Relaxed surfaces of HgP (C2/m)

Miller indices refer to the conventional cell with roughly a = 8.9 Å, b = 7.3 Å, c = 4.4 Å, beta = 138.3°. A slab's termination, or an adsorbate's site, needn't be the most stable one. Unless it was free, the lattice is the bulk crystal's, which may come from another functional.

A (001) slab (10 Hg and 10 P atoms), relaxed in r2SCAN+rVV10:
20
Lattice="5.7157 0 0 1.1007 5.6087 0 0 0 27.5634" pbc="T T F"
P 0.578 0.476 6.992
Hg 2.836 0.012 7.839
Hg 0.558 2.78 7.839
P 6.214 5.113 8.625
P 3.163 2.602 9.991
Hg 5.427 2.111 10.807
Hg 3.116 4.919 10.807
P 1.981 1.63 11.611
P 5.719 4.706 12.967
Hg 4.581 1.418 13.782
Hg 2.274 4.222 13.782
P 4.544 3.739 14.596
P 1.466 1.206 15.953
Hg 3.735 0.725 16.757
Hg 1.431 3.526 16.757
P 0.284 0.234 17.572
P 4.049 3.331 18.938
Hg 2.889 0.055 19.725
Hg 0.611 2.824 19.725
P 2.869 2.36 20.571

A (110) slab (16 Hg and 16 P atoms), relaxed in r2SCAN+rVV10:
32
Lattice="5.7157 0 0 -0.5842 7.2572 0 0 0 32.3869" pbc="T T F"
Hg -0.092 5.732 7.876
P 1.591 0.63 8.226
P 4.566 3.577 8.37
Hg 3.834 0.371 9.188
Hg 1.12 3.477 9.459
P 0.402 0.729 10.127
P 3.374 4.214 10.15
Hg 0.141 5.979 11.519
Hg 3.601 2.307 11.672
P 0.345 4.019 12.992
P 3.53 0.31 13.094
Hg 2.616 4.415 13.839
Hg 0.087 0.659 13.97
P 4.885 4.754 14.735
P 2.353 1.086 14.813
Hg 4.919 2.744 16.144
Hg 1.822 6.34 16.243
P 4.973 0.741 17.574
P 1.856 4.33 17.652
Hg 1.522 1.168 18.417
Hg 4.125 4.669 18.548
P 3.795 1.517 19.293
P 0.68 5.066 19.395
Hg 3.14 6.777 20.715
Hg 0.884 3.105 20.867
P 3.367 4.871 22.237
P 1.207 1.098 22.26
Hg -0.095 5.607 22.928
Hg 3.491 1.456 23.199
P 2.174 5.507 24.017
P 0.019 1.198 24.161
Hg 1.117 3.352 24.511

A (001) slab (14 Hg and 14 P atoms), relaxed in r2SCAN+rVV10 with the first 10 atoms held:
28
Lattice="5.7157 0 0 1.1007 5.6087 0 0 0 33.4658" pbc="T T F"
Hg 4.581 1.418 13.782
Hg 2.274 4.222 13.782
P 4.543 3.738 14.591
P 1.469 1.209 15.924
Hg 3.739 0.725 16.733
Hg 1.431 3.529 16.733
P 0.293 0.241 17.542
P 4.035 3.32 18.875
Hg 2.896 0.032 19.684
Hg 0.589 2.836 19.684
P 0.578 0.476 6.992
Hg 2.836 0.012 7.839
Hg 0.558 2.78 7.839
P 6.214 5.113 8.625
P 3.163 2.602 9.991
Hg 5.427 2.111 10.807
Hg 3.116 4.919 10.807
P 1.981 1.63 11.611
P 5.719 4.706 12.967
P 2.859 2.352 20.498
P 6.597 5.428 21.855
Hg 5.462 2.139 22.659
Hg 3.151 4.948 22.659
P 5.415 4.456 23.474
P 2.364 1.945 24.84
Hg 4.641 1.438 25.627
Hg 2.305 4.278 25.627
P 1.184 0.974 26.474
